Relaxed point defects in KCuZrS3 (Cmcm)

Each is one defect in a periodic cell, named by the atoms that it adds and removes. Nearby atoms may have rearranged, and its site needn't be the most stable one. Unless it was free, the lattice is the bulk crystal's, which may come from another functional.

S in place of one Cu atom (Cu9K10S31Zr10, charge +1), loosely relaxed in r2SCAN:
60
Lattice="0 0 9.8082 -9.3813 -7.053 0 9.3813 -7.053 0" pbc="T T T"
Zr -5.672 -7.084 0.004
Zr 5.681 -7.082 0.008
Zr -1.966 -6.931 0.013
S -0.066 -8.775 0.415
S -3.76 -8.733 0.503
S 3.728 -8.719 0.511
S -1.886 -1.719 0.522
S 1.849 -1.722 0.519
S -0.009 -13.241 2.447
K 1.98 -10.811 2.435
K -1.902 -10.668 2.431
Cu -7.518 -7.568 2.449
Cu 7.501 -7.561 2.449
Cu 3.827 -7.507 2.449
S -5.641 -6.215 2.447
S 1.943 -6.157 2.443
S 5.66 -6.152 2.448
S -1.974 -6.113 2.447
K -3.794 -3.594 2.439
K -0.032 -3.648 2.443
K 3.777 -3.564 2.431
S 0.484 -8.138 2.533
Cu -3.743 -7.56 2.453
S -3.765 -8.738 4.399
S 3.727 -8.72 4.384
S -1.884 -1.723 4.374
S 1.849 -1.728 4.376
S -0.102 -8.82 4.527
Zr 0.004 -14.096 4.908
Zr -5.68 -7.086 4.89
Zr 5.693 -7.086 4.882
Zr -1.981 -6.929 4.895
Zr 1.985 -6.95 4.992
S -1.884 -12.396 5.421
S 1.85 -12.4 5.42
S 0.009 -5.352 5.398
S -3.824 -5.313 5.435
S 3.775 -5.315 5.435
S -1.88 -7.889 7.35
S 1.883 -7.927 7.348
K -1.877 -3.434 7.348
K 1.858 -3.412 7.347
K -0.01 -10.531 7.376
K 3.731 -10.489 7.352
K -3.72 -10.449 7.357
S -5.642 -7.927 7.352
S 5.632 -7.923 7.351
Cu -7.512 -6.549 7.352
Cu -3.749 -6.543 7.356
Cu 0.012 -6.531 7.352
Cu 3.753 -6.543 7.353
Cu 7.506 -6.545 7.352
S -0.008 -0.874 7.352
S -1.883 -12.397 9.283
S 1.855 -12.403 9.285
S -3.823 -5.31 9.271
S 0.006 -5.329 9.29
S 3.767 -5.318 9.267
Zr 1.952 -6.959 9.717
Zr 0 -14.097 9.801

S in place of one Zr atom (Cu10K10S31Zr9, charge -2), loosely relaxed in r2SCAN:
60
Lattice="0 0 9.8082 -9.3813 -7.053 0 9.3813 -7.053 0" pbc="T T T"
Zr -1.905 -7.05 0.018
Zr 1.875 -7.071 0.008
S 0.029 -8.759 0.539
S 3.751 -8.702 0.519
S -2.178 -1.758 0.49
S -3.637 -8.735 0.553
S 2.336 -1.86 0.657
K 1.868 -10.73 2.321
K 0.054 -3.539 2.313
S 0.019 -13.337 2.371
K -1.815 -10.715 2.363
Cu 7.447 -7.56 2.401
S 5.614 -6.15 2.447
Cu -7.423 -7.595 2.458
Cu -3.685 -7.504 2.461
Cu 0.011 -7.549 2.462
Cu 3.706 -7.52 2.454
S -5.595 -6.147 2.499
S -1.832 -6.122 2.474
S 1.859 -6.14 2.461
K -3.782 -3.618 2.513
K 3.849 -3.633 2.609
S 0.005 -8.758 4.384
S -3.73 -8.731 4.381
S 3.744 -8.747 4.367
S -1.887 -1.69 4.365
S 1.873 -1.696 4.434
Zr 0.001 -14.027 4.646
Zr 1.872 -7.052 4.898
Zr -5.655 -7.03 4.918
Zr -1.869 -7.043 4.919
Zr 5.643 -7.023 4.871
S -1.875 -12.371 5.373
S 1.855 -12.396 5.438
S 0.011 -5.332 5.436
S 3.735 -5.33 5.431
S -3.738 -5.331 5.451
K -3.8 -10.439 7.321
S 1.866 -7.943 7.346
S 5.61 -7.887 7.33
Cu 7.446 -6.471 7.315
K -1.869 -3.444 7.342
K 3.792 -10.477 7.391
S -5.624 -7.909 7.358
S -1.86 -7.945 7.357
Cu -3.719 -6.554 7.372
Cu 0.004 -6.551 7.355
Cu -7.514 -6.535 7.376
Cu 3.713 -6.536 7.355
K 1.829 -3.366 7.44
K 0.031 -10.582 7.505
S -0.076 -0.842 7.469
S 2.071 -12.317 9.25
S -2.06 -12.244 9.196
S 0.012 -5.356 9.285
S -3.667 -5.327 9.289
S 3.648 -5.286 9.255
S -0.172 -1.409 9.501
Zr 5.638 -6.804 9.707
Zr -5.701 -6.971 9.802

K in place of one S atom (Cu10K11S29Zr10, charge +1), loosely relaxed in r2SCAN:
60
Lattice="0 0 9.8082 -9.3813 -7.053 0 9.3813 -7.053 0" pbc="T T T"
Zr -5.596 -7.109 0.053
Zr 5.598 -7.107 0.051
S -1.896 -1.728 0.545
S 1.897 -1.729 0.546
S -3.61 -8.74 0.566
S 3.609 -8.74 0.566
Cu 0 -7.465 2.038
S 0.001 -13.224 2.461
Cu -7.506 -7.562 2.464
Cu -3.722 -7.56 2.499
Cu 3.723 -7.559 2.497
Cu 7.507 -7.562 2.464
S -5.609 -6.215 2.483
S 5.61 -6.213 2.482
S -1.897 -6.106 2.493
S 1.897 -6.105 2.492
K -3.774 -3.595 2.464
K -0.001 -3.599 2.493
K 3.775 -3.596 2.467
K -1.999 -10.736 2.713
K 2.002 -10.738 2.716
S 0.001 -8.651 4.078
S -3.714 -8.765 4.434
S 3.716 -8.764 4.433
S -1.886 -1.731 4.391
S 1.887 -1.732 4.391
Zr -5.598 -7.089 4.943
Zr 5.599 -7.087 4.942
Zr -1.862 -6.997 4.854
Zr 1.863 -6.996 4.853
Zr 0.001 -0.06 4.895
S -1.899 -12.449 5.431
S 1.901 -12.449 5.432
S -3.753 -5.356 5.474
S 3.753 -5.355 5.473
S 0 -5.345 5.474
K 0.001 -10.41 6.578
K -1.891 -3.417 7.321
K 1.892 -3.417 7.321
K -3.75 -10.494 7.381
K 3.753 -10.494 7.381
S -5.612 -7.938 7.396
S 5.613 -7.936 7.396
Cu -7.502 -6.563 7.374
Cu -3.726 -6.562 7.397
Cu 0.001 -6.556 7.422
Cu 3.727 -6.561 7.396
Cu 7.504 -6.562 7.374
S 0.001 -0.884 7.371
S -1.832 -7.951 7.463
S 1.834 -7.95 7.462
S -1.895 -12.427 9.308
S 1.898 -12.428 9.307
S -3.813 -5.277 9.295
S 3.814 -5.275 9.294
S 0 -5.193 9.251
K 0.009 -10.012 9.71
Zr -1.912 -6.816 9.806
Zr 1.914 -6.815 9.806
Zr 0.002 -0.042 9.807

K in place of one S atom (Cu10K11S29Zr10, charge +3), loosely relaxed in r2SCAN:
60
Lattice="0 0 9.8082 -9.3813 -7.053 0 9.3813 -7.053 0" pbc="T T T"
Zr -5.727 -7.139 0.025
Zr 5.737 -7.136 0.024
K 0.018 -9.875 0.107
S -3.604 -8.711 0.499
S 3.607 -8.704 0.497
S -1.867 -1.755 0.535
S 1.865 -1.751 0.533
S 0 -13.226 2.445
S -5.622 -6.232 2.448
S 5.623 -6.229 2.447
S -1.945 -6.136 2.437
S 1.944 -6.136 2.436
Cu -7.516 -7.57 2.453
Cu -3.763 -7.591 2.46
Cu 3.764 -7.587 2.46
Cu 7.514 -7.571 2.454
K -3.786 -3.583 2.458
K -0.001 -3.604 2.49
K 3.784 -3.584 2.464
Cu -0.001 -7.113 2.718
K -2.028 -10.788 2.795
K 2.031 -10.789 2.803
S 0 -8.727 4.227
S -3.736 -8.773 4.409
S 3.739 -8.769 4.409
S -1.88 -1.749 4.371
S 1.879 -1.748 4.369
Zr -5.642 -7.116 4.903
Zr 5.645 -7.112 4.901
Zr -0.001 -0.071 4.872
Zr -1.919 -7.042 4.982
Zr 1.919 -7.041 4.981
S -1.888 -12.465 5.425
S 1.889 -12.469 5.427
S -3.761 -5.373 5.412
S -0.001 -5.373 5.427
S 3.762 -5.372 5.413
K 0 -10.483 6.746
K -3.727 -10.476 7.254
K 3.734 -10.476 7.255
Cu -3.777 -6.545 7.343
Cu 3.779 -6.545 7.343
K -1.864 -3.426 7.267
K 1.863 -3.426 7.266
S -5.635 -7.943 7.374
S 5.637 -7.94 7.373
Cu -7.511 -6.568 7.377
Cu 0 -6.558 7.362
Cu 7.511 -6.563 7.376
S -0.001 -0.888 7.363
S -1.873 -7.92 7.465
S 1.875 -7.918 7.465
S -3.908 -5.222 9.224
S 3.911 -5.22 9.224
S -1.865 -12.394 9.29
S 1.867 -12.405 9.293
S 0 -5.422 9.354
Zr -2.157 -6.706 9.776
Zr 2.153 -6.708 9.776
Zr -0.004 -0.034 9.778

K in place of one S atom (Cu10K11S29Zr10, charge +2, atomic moments summing to 0.5 μB), loosely relaxed in r2SCAN:
60
Lattice="0 0 9.8082 -9.3813 -7.053 0 9.3813 -7.053 0" pbc="T T T"
K 0.006 -9.963 0.027
Zr -5.658 -7.125 0.037
Zr 5.657 -7.123 0.036
S -3.597 -8.73 0.538
S 3.597 -8.732 0.538
S -1.885 -1.741 0.536
S 1.886 -1.745 0.538
S 0.001 -13.229 2.45
Cu 0 -7.346 2.399
Cu -7.507 -7.569 2.456
Cu -3.739 -7.567 2.473
Cu 3.739 -7.567 2.474
Cu 7.508 -7.568 2.456
S -5.616 -6.224 2.463
S 5.617 -6.223 2.462
S -1.901 -6.129 2.47
S 1.902 -6.13 2.47
K -3.78 -3.593 2.461
K 0 -3.61 2.498
K 3.781 -3.594 2.463
K -2.022 -10.763 2.756
K 2.023 -10.765 2.759
S 0.001 -8.717 4.18
S -3.722 -8.763 4.418
S 3.724 -8.764 4.418
S -1.88 -1.742 4.378
S 1.882 -1.743 4.379
Zr -5.622 -7.099 4.921
Zr 5.623 -7.098 4.92
Zr -1.875 -7.017 4.916
Zr 1.876 -7.017 4.915
Zr 0.002 -0.059 4.885
S -1.894 -12.452 5.427
S 1.895 -12.452 5.427
S -3.752 -5.361 5.437
S 3.752 -5.36 5.437
S 0.001 -5.346 5.459
K 0.001 -10.458 6.684
K -3.741 -10.483 7.314
K 3.743 -10.483 7.314
K -1.878 -3.417 7.301
K 1.881 -3.417 7.301
S -5.619 -7.936 7.382
S 5.621 -7.935 7.381
Cu -7.504 -6.563 7.369
Cu -3.74 -6.553 7.364
Cu 3.741 -6.552 7.364
Cu 7.505 -6.563 7.37
Cu 0.001 -6.55 7.403
S 0.001 -0.886 7.363
S -1.848 -7.93 7.461
S 1.85 -7.929 7.46
S -1.887 -12.411 9.292
S 1.89 -12.409 9.29
S 0.001 -5.265 9.294
S -3.856 -5.25 9.252
S 3.856 -5.247 9.25
Zr -2.027 -6.751 9.793
Zr 2.03 -6.751 9.792
Zr 0.004 -0.03 9.79

K in place of one Zr atom (Cu10K11S30Zr9, charge -3), loosely relaxed in r2SCAN:
60
Lattice="0 0 9.8082 -9.3813 -7.053 0 9.3813 -7.053 0" pbc="T T T"
Zr -1.889 -7.054 -0.001
Zr 1.889 -7.053 0.001
S -0.001 -8.765 0.53
S -3.652 -8.749 0.536
S 3.657 -8.747 0.536
S -2.199 -1.834 0.641
S 2.201 -1.84 0.636
K -0.001 -3.489 2.305
K -1.865 -10.725 2.37
K 1.866 -10.724 2.37
Cu -3.685 -7.524 2.449
Cu 3.689 -7.521 2.448
Cu 0 -7.558 2.453
Cu -7.434 -7.532 2.482
Cu 7.445 -7.525 2.489
S -5.578 -6.157 2.468
S 5.58 -6.155 2.469
S -1.837 -6.134 2.461
S 1.837 -6.133 2.462
K -3.812 -3.63 2.528
K 3.812 -3.628 2.531
S 0.002 -13.185 2.616
S -3.713 -8.756 4.363
S 0.001 -8.771 4.372
S 3.714 -8.755 4.362
S -1.93 -1.725 4.381
S 1.928 -1.723 4.378
Zr -5.654 -7.052 4.9
Zr -1.865 -7.054 4.904
Zr 1.862 -7.053 4.905
Zr 5.651 -7.051 4.902
Zr -0.004 -0.004 4.901
S -1.928 -12.382 5.424
S 1.927 -12.384 5.424
S -3.713 -5.352 5.444
S 3.713 -5.35 5.445
S -0.001 -5.335 5.435
S 0.002 -0.918 7.189
K -3.81 -10.477 7.275
K 3.814 -10.478 7.273
S -5.578 -7.95 7.336
S -1.835 -7.974 7.347
S 1.838 -7.972 7.346
S 5.581 -7.95 7.338
Cu -7.431 -6.572 7.322
Cu 7.439 -6.576 7.319
Cu -3.684 -6.584 7.359
Cu 3.688 -6.583 7.36
Cu 0.001 -6.548 7.354
K -1.862 -3.379 7.44
K 1.864 -3.381 7.438
K 0.002 -10.619 7.5
S -2.201 -12.268 9.166
S 2.204 -12.268 9.17
S -3.65 -5.359 9.271
S 3.654 -5.357 9.271
S 0 -5.34 9.278
K 0 -14.104 9.805
Zr -5.675 -7.053 9.803
Zr 5.679 -7.051 9.805

Cu in place of one S atom (Cu11K10S29Zr10, charge +1), loosely relaxed in r2SCAN:
60
Lattice="0 0 9.8082 -9.3813 -7.053 0 9.3813 -7.053 0" pbc="T T T"
Zr -5.624 -7.051 0.001
S 0.002 -8.756 0.519
S -3.764 -8.743 0.523
S 3.763 -8.744 0.522
S -1.872 -1.715 0.537
S 1.872 -1.717 0.539
K -1.916 -10.572 2.448
K 1.918 -10.562 2.448
S 1.881 -6.177 2.45
K -3.754 -3.62 2.449
Cu 0.019 -13.2 2.453
Cu -7.388 -7.613 2.453
Cu 0 -7.552 2.452
Cu 7.42 -7.599 2.451
Cu -3.782 -7.531 2.452
Cu 3.781 -7.531 2.451
S -1.881 -6.177 2.453
S 5.666 -6.154 2.451
S -5.662 -6.148 2.452
K 0.001 -3.608 2.453
K 3.758 -3.623 2.45
S -0.002 -8.755 4.385
S -3.768 -8.745 4.381
S 3.766 -8.746 4.378
S -1.874 -1.719 4.364
S 1.876 -1.715 4.369
Zr 5.62 -7.051 4.896
Zr -5.62 -7.048 4.901
Zr -1.87 -7.041 4.907
Zr 1.869 -7.041 4.906
Zr -0.005 -0.092 5.007
S -1.818 -12.421 5.392
S 1.812 -12.422 5.385
S -3.77 -5.343 5.423
S -0.001 -5.334 5.424
S 3.768 -5.34 5.423
K -0.001 -10.478 7.347
K -3.741 -10.49 7.359
K 3.74 -10.492 7.361
S -5.653 -7.899 7.351
S -1.877 -7.92 7.355
S 1.877 -7.92 7.357
S 5.646 -7.908 7.354
Cu -7.55 -6.522 7.354
Cu -3.756 -6.544 7.356
Cu 0 -6.54 7.354
Cu 3.756 -6.544 7.356
Cu 7.538 -6.531 7.355
K -1.914 -3.484 7.35
K 1.913 -3.481 7.35
S -0.002 -0.943 7.353
S -1.816 -12.421 9.316
S 1.81 -12.419 9.323
S -3.768 -5.342 9.289
S 0.001 -5.331 9.282
S 3.765 -5.342 9.288
Zr -0.004 -0.092 9.701
Zr 5.621 -7.051 9.805
Zr -1.866 -7.038 9.806
Zr 1.864 -7.038 9.806

Cu in place of one Zr atom (Cu11K10S30Zr9, charge -3), loosely relaxed in r2SCAN:
60
Lattice="0 0 9.8082 -9.3813 -7.053 0 9.3813 -7.053 0" pbc="T T T"
Zr -1.919 -7.055 0
Zr 1.926 -7.053 0
S -3.719 -8.751 0.529
S 0.005 -8.751 0.523
S 3.725 -8.75 0.529
S -1.96 -1.761 0.549
S 1.968 -1.763 0.554
K 0.005 -3.507 2.347
K 1.842 -10.751 2.357
K -1.835 -10.745 2.362
K -3.776 -3.599 2.412
K 3.779 -3.599 2.411
S 0.001 -13.325 2.466
Cu -7.445 -7.589 2.487
Cu 0.002 -7.557 2.455
Cu 7.446 -7.589 2.487
Cu -3.697 -7.541 2.452
Cu 3.706 -7.541 2.453
S -5.609 -6.182 2.461
S 5.615 -6.178 2.459
S -1.853 -6.145 2.46
S 1.859 -6.148 2.459
S -3.727 -8.761 4.372
S 0.003 -8.766 4.378
S 3.732 -8.763 4.371
S -1.91 -1.74 4.416
S 1.915 -1.739 4.417
Zr -9.379 -7.053 4.903
Zr -5.656 -7.053 4.902
Zr -1.878 -7.054 4.904
Zr 1.88 -7.053 4.904
Zr 5.658 -7.053 4.901
S -1.91 -12.365 5.387
S 1.916 -12.366 5.389
S -3.728 -5.347 5.436
S 0.002 -5.341 5.43
S 3.731 -5.344 5.436
S -1.853 -7.961 7.348
S 1.859 -7.959 7.348
S -5.609 -7.925 7.345
S 5.615 -7.927 7.345
Cu -7.443 -6.515 7.318
Cu 7.445 -6.514 7.316
S 0 -0.778 7.347
K -3.778 -10.505 7.389
K 3.78 -10.507 7.399
Cu -3.697 -6.566 7.356
Cu 0.002 -6.55 7.353
Cu 3.705 -6.566 7.355
K -1.836 -3.361 7.442
K 0.004 -10.6 7.458
K 1.841 -3.354 7.451
S -1.974 -12.33 9.248
S 1.971 -12.343 9.253
S -3.72 -5.357 9.28
S 0.003 -5.356 9.284
S 3.722 -5.355 9.278
Zr -5.812 -7.055 9.806
Cu 9.297 -7.057 9.798
Zr 5.813 -7.05 9.805

Cu in place of one Zr atom (Cu11K10S30Zr9, charge -2, atomic moments summing to 0.8 μB), loosely relaxed in r2SCAN:
60
Lattice="0 0 9.8082 -9.3813 -7.053 0 9.3813 -7.053 0" pbc="T T T"
Zr -5.795 -7.059 0.001
Cu 9.359 -7.053 -0.001
S -3.756 -8.755 0.525
S 3.762 -8.754 0.524
S 0.001 -8.749 0.516
S -1.811 -1.654 0.532
S 1.822 -1.669 0.542
K -1.839 -10.718 2.406
K 1.843 -10.719 2.406
Cu -3.72 -7.545 2.45
K -3.746 -3.59 2.412
K 3.749 -3.59 2.412
K 0.002 -3.55 2.42
S 0.003 -13.262 2.524
Cu -7.456 -7.555 2.492
Cu 0.001 -7.558 2.45
Cu 7.461 -7.553 2.487
Cu 3.727 -7.546 2.45
S -5.615 -6.166 2.452
S -1.866 -6.16 2.452
S 1.869 -6.162 2.452
S 5.619 -6.164 2.451
S -3.731 -8.759 4.373
S 0 -8.765 4.377
S 3.738 -8.758 4.374
S -1.913 -1.732 4.395
S 1.917 -1.73 4.401
Zr -5.652 -7.053 4.903
Zr -1.878 -7.053 4.903
Zr 1.881 -7.054 4.902
Zr 5.659 -7.052 4.901
Zr 0.001 0 4.904
S -1.914 -12.373 5.407
S 1.917 -12.376 5.409
S -3.732 -5.347 5.433
S 0 -5.342 5.429
S 3.737 -5.348 5.431
Cu -7.457 -6.553 7.318
Cu 7.458 -6.549 7.315
S -0.001 -0.841 7.291
K 0.002 -10.556 7.385
K -3.748 -10.514 7.388
K 3.748 -10.518 7.398
S -5.615 -7.939 7.354
S -1.865 -7.946 7.354
S 1.87 -7.944 7.353
S 5.619 -7.941 7.352
Cu -3.719 -6.561 7.356
Cu 3.727 -6.56 7.355
Cu 0.001 -6.548 7.356
K -1.839 -3.388 7.398
K 1.842 -3.386 7.401
S 1.805 -12.452 9.273
S -1.822 -12.439 9.267
S -3.76 -5.353 9.282
S 0 -5.356 9.29
S 3.757 -5.35 9.28
Zr -1.919 -7.053 9.807
Zr 1.917 -7.054 9.807
Zr 5.788 -7.048 9.804

Zr in place of one S atom (Cu10K10S29Zr11, charge +2), loosely relaxed in r2SCAN:
60
Lattice="0 0 9.8082 -9.3813 -7.053 0 9.3813 -7.053 0" pbc="T T T"
Zr 1.86 -7.069 0.001
S 1.715 -12.413 0.175
Zr -5.525 -7.074 0.162
S -3.733 -8.834 0.5
S 0.024 -8.794 0.509
S 3.81 -8.731 0.506
S -1.916 -1.688 0.599
S 1.856 -1.607 0.566
K -1.764 -10.742 2.412
S 5.474 -5.97 2.448
K 0.032 -3.966 2.418
K -3.647 -3.537 2.408
K 3.662 -3.535 2.431
Cu -0.229 -1.133 2.404
K 2.01 -10.304 2.518
Cu -3.58 -7.744 2.461
Cu 0.052 -7.62 2.46
Cu 3.823 -7.555 2.457
Cu 7.057 -7.404 2.471
Zr -7.553 -6.729 2.452
S -1.824 -6.289 2.463
S 1.916 -6.256 2.461
S -5.173 -6.08 2.5
S 1.696 -1.622 4.065
S -1.99 -1.686 4.326
S -3.749 -8.811 4.438
S 0.035 -8.81 4.413
S 3.803 -8.721 4.419
Zr -1.765 -7.105 4.919
Zr 1.885 -7.048 4.938
Zr 9.153 -7.038 4.9
Zr 5.536 -6.932 4.925
S 1.845 -12.479 5.01
Zr -5.35 -6.958 4.95
S -1.911 -12.284 5.381
S -3.62 -5.285 5.443
S 0.004 -5.342 5.443
S 3.684 -5.272 5.454
Cu -7.527 -6.745 6.872
Cu 7.488 -6.432 7.34
S -0.033 -0.813 7.3
K 0.034 -10.513 7.398
K 3.796 -10.481 7.408
K -3.808 -10.434 7.381
S -1.844 -7.964 7.361
S 1.89 -7.951 7.362
S -5.641 -7.751 7.376
S 5.633 -7.836 7.355
Cu 0.019 -6.568 7.358
Cu -3.616 -6.488 7.359
Cu 3.713 -6.51 7.359
K -1.861 -3.412 7.407
K 1.865 -3.364 7.393
S -1.895 -12.333 9.306
S 0.008 -5.352 9.278
S -3.702 -5.338 9.298
S 3.695 -5.297 9.276
Zr 9.248 -7.092 9.69
Zr -1.847 -7.071 9.79
Zr 5.551 -6.939 9.787

Zr in place of one S atom (Cu10K10S29Zr11, charge +4), relaxed in r2SCAN:
60
Lattice="0 0 9.8082 -9.3813 -7.053 0 9.3813 -7.053 0" pbc="T T T"
Zr -0.046 -14.06 0.033
Zr -5.543 -7.139 0.091
Zr -1.892 -7.006 0.084
Zr 1.939 -6.477 0.101
S -1.914 -1.643 0.502
S 1.829 -1.614 0.503
S -3.778 -8.763 0.599
S 3.194 -8.755 0.602
Cu 0.095 -7.777 1.931
Cu -7.529 -7.517 2.449
S -1.829 -6.18 2.442
K -3.779 -3.584 2.423
K -0.036 -3.508 2.442
S -0.032 -13.208 2.478
K -1.992 -10.767 2.488
Cu -3.754 -7.584 2.528
Cu 3.608 -7.553 2.486
Cu 7.496 -7.561 2.47
S 5.529 -6.284 2.463
S -5.593 -6.201 2.477
S 1.804 -6.068 2.551
K 3.755 -3.596 2.572
K 1.969 -10.846 2.808
S 0.024 -8.734 4.045
S 3.673 -8.78 4.412
S -1.903 -1.747 4.391
S 1.873 -1.735 4.36
S -3.67 -8.812 4.459
Zr -1.824 -7.08 4.675
Zr -5.603 -7.116 4.917
Zr 1.867 -7.05 4.885
Zr 5.604 -7.103 4.933
Zr -0.008 -0.076 4.881
S -1.967 -12.468 5.358
S 1.955 -12.499 5.399
S -3.66 -5.448 5.442
S 3.684 -5.402 5.49
S -0.075 -5.588 5.696
K 0.028 -10.594 6.366
K 3.883 -10.504 7.145
K 1.805 -3.371 7.24
K -3.754 -10.414 7.293
K -1.86 -3.39 7.314
S -5.73 -7.87 7.432
S 5.609 -7.912 7.432
Cu 7.441 -6.486 7.356
Cu -4.12 -6.363 7.385
S -0.009 -0.742 7.395
S 1.949 -7.978 7.55
Cu 3.766 -6.547 7.453
Cu -7.553 -6.389 7.456
Cu -0.046 -6.841 7.603
S -1.211 -8.737 8.259
S 1.596 -11.942 9.234
S -0.109 -5.238 9.249
S -1.946 -12.316 9.287
S -3.728 -5.362 9.305
S 3.848 -5.131 9.253
Zr 0.992 -9.441 9.397
Zr 5.728 -6.924 9.799

Zr in place of one S atom (Cu10K10S29Zr11, charge +6), loosely relaxed in r2SCAN:
60
Lattice="0 0 9.8082 -9.3813 -7.053 0 9.3813 -7.053 0" pbc="T T T"
Zr -5.804 -7.089 0.018
Zr -2.342 -6.823 0.188
Zr 2.442 -6.325 0.389
S -1.907 -1.697 0.45
S 1.898 -1.823 0.518
S -3.731 -8.739 0.609
S 2.412 -8.764 0.82
S -0.03 -13.364 2.426
Cu -7.506 -7.654 2.447
Cu 7.441 -7.635 2.444
S 5.466 -6.38 2.355
K -3.93 -3.535 2.419
K -1.934 -10.817 2.543
Cu 3.581 -7.63 2.521
S -5.65 -6.262 2.478
S -1.957 -6.024 2.516
K -0.089 -3.465 2.502
Cu -3.741 -7.561 2.551
K 3.921 -3.485 2.632
Cu 0.055 -7.046 2.659
S 1.937 -5.797 2.676
K 1.804 -10.943 2.85
S 0.028 -8.628 4.227
S -3.633 -8.778 4.445
S 3.643 -8.783 4.437
S -1.945 -1.81 4.37
S 1.906 -1.807 4.378
Zr 5.639 -7.162 4.908
Zr -5.638 -7.149 4.929
Zr -1.912 -6.996 4.851
Zr 1.925 -6.963 4.948
Zr 0.003 -0.166 4.851
S -1.918 -12.521 5.28
S 1.899 -12.561 5.436
S -3.73 -5.407 5.499
S 3.8 -5.377 5.473
S -0.012 -5.312 5.51
K -0.027 -10.679 6.588
K -3.648 -10.459 7.104
K 3.754 -10.553 7.202
Cu -0.039 -6.651 7.203
K 1.908 -3.384 7.229
Cu 7.538 -6.547 7.262
K -1.884 -3.412 7.301
S -0.002 -0.908 7.335
S -5.59 -7.992 7.411
S 2.025 -7.891 7.426
S 5.651 -7.921 7.438
Cu -7.47 -6.627 7.396
Cu -3.792 -6.579 7.405
Cu 3.892 -6.477 7.445
S -1.695 -8.129 7.75
Zr 0.464 -8.519 9.083
S -1.645 -12.281 9.156
S -3.909 -5.226 9.234
S 4.123 -4.981 9.163
S 1.845 -12.38 9.259
S 0.101 -6.013 9.477
Zr 6.008 -6.808 9.703
Zr 0.093 -0.117 9.788

Zr in place of one S atom (Cu10K10S29Zr11, charge +3, atomic moments summing to 0.7 μB), loosely relaxed in r2SCAN:
60
Lattice="0 0 9.8082 -9.3813 -7.053 0 9.3813 -7.053 0" pbc="T T T"
S -3.684 -8.816 0.519
S 0.07 -8.794 0.506
S 3.814 -8.708 0.498
S 1.918 -1.782 0.496
S -1.912 -1.62 0.64
Zr -7.623 -7.22 2.285
K -1.74 -10.712 2.448
Cu 3.803 -7.527 2.448
S -1.805 -6.254 2.447
S 1.901 -6.199 2.446
S 5.551 -5.96 2.438
K 1.989 -10.484 2.486
Cu 6.339 -7.994 2.451
Cu -3.642 -7.639 2.454
Cu 0.066 -7.609 2.451
Cu 8.578 -7.334 2.464
S -5.434 -6.128 2.465
K -3.657 -3.78 2.502
K 0.007 -3.706 2.472
K 3.727 -3.584 2.478
S -1.87 -1.558 4.274
S 1.917 -1.601 4.288
S -3.713 -8.787 4.402
S 0.064 -8.783 4.402
S 3.829 -8.697 4.403
Zr -1.766 -7.092 4.899
Zr 1.9 -7.031 4.905
Zr 5.573 -6.885 4.945
Zr -0.026 -13.994 5.049
Zr -5.43 -7.049 4.961
S 1.918 -12.409 5.404
S -1.826 -12.295 5.401
S -3.684 -5.335 5.428
S 0.009 -5.339 5.422
S 3.727 -5.254 5.432
S -5.607 -7.915 7.343
S 5.649 -7.822 7.346
Cu 7.512 -6.455 7.33
K -1.888 -3.453 7.34
K 1.87 -3.459 7.334
S -0.021 -0.915 7.316
K -3.723 -10.46 7.354
K 0.068 -10.442 7.376
K 3.789 -10.445 7.385
S -1.844 -7.937 7.354
S 1.913 -7.89 7.352
Cu -7.5 -6.542 7.424
Cu -3.709 -6.53 7.352
Cu 0.011 -6.542 7.354
Cu 3.751 -6.468 7.351
S -1.837 -12.334 9.291
S -3.684 -5.355 9.292
S 0.011 -5.337 9.283
S 3.719 -5.259 9.272
S 1.871 -12.551 9.557
Zr 9.246 -7.058 9.626
Zr -5.392 -7.105 9.698
Zr -1.751 -7.095 9.796
Zr 1.887 -7.034 9.796
Zr 5.539 -6.898 9.757

Zr in place of one S atom (Cu10K10S29Zr11, charge +5, atomic moments summing to 0.7 μB), loosely relaxed in r2SCAN:
60
Lattice="0 0 9.8082 -9.3813 -7.053 0 9.3813 -7.053 0" pbc="T T T"
Zr -5.792 -7.104 0.014
Zr -2.334 -6.802 0.153
Zr 2.384 -6.37 0.322
S 1.899 -1.836 0.52
S -1.916 -1.714 0.458
S -3.706 -8.746 0.599
S 2.548 -8.803 0.773
S -0.018 -13.365 2.429
Cu -7.502 -7.666 2.448
Cu 7.459 -7.644 2.446
S 5.501 -6.369 2.371
K -3.926 -3.543 2.414
Cu -3.742 -7.571 2.545
Cu 3.592 -7.607 2.519
S -5.649 -6.268 2.477
S -1.96 -6.06 2.52
K -0.085 -3.51 2.5
K -1.93 -10.819 2.563
S 1.931 -5.848 2.647
K 3.908 -3.511 2.601
Cu 0.037 -7.085 2.653
K 1.823 -10.925 2.846
S 0.027 -8.649 4.241
S -3.651 -8.789 4.441
S 3.655 -8.773 4.436
S -1.937 -1.81 4.375
S 1.907 -1.811 4.381
Zr -5.639 -7.149 4.921
Zr 5.638 -7.15 4.897
Zr -1.913 -7.018 4.893
Zr 0.001 -0.162 4.852
Zr 1.919 -6.966 4.952
S -1.9 -12.515 5.302
S 1.895 -12.555 5.444
S -3.739 -5.4 5.478
S 3.802 -5.367 5.459
S -0.018 -5.302 5.479
K -0.02 -10.66 6.668
K -3.64 -10.456 7.13
K 3.73 -10.526 7.213
Cu -0.036 -6.566 7.236
K 1.918 -3.398 7.236
Cu 7.547 -6.562 7.272
K -1.893 -3.418 7.308
S 0.004 -0.931 7.338
S -5.58 -7.988 7.405
S 1.982 -7.853 7.431
S 5.645 -7.917 7.434
Cu -7.472 -6.641 7.396
Cu -3.761 -6.58 7.381
Cu 3.871 -6.474 7.43
S -1.72 -8.059 7.688
S -1.652 -12.306 9.17
Zr 0.455 -8.425 9.181
S -3.939 -5.221 9.221
S 4.123 -5.015 9.176
S 1.848 -12.412 9.269
S 0.043 -5.861 9.466
Zr 5.984 -6.819 9.707
Zr 0.085 -0.138 9.788
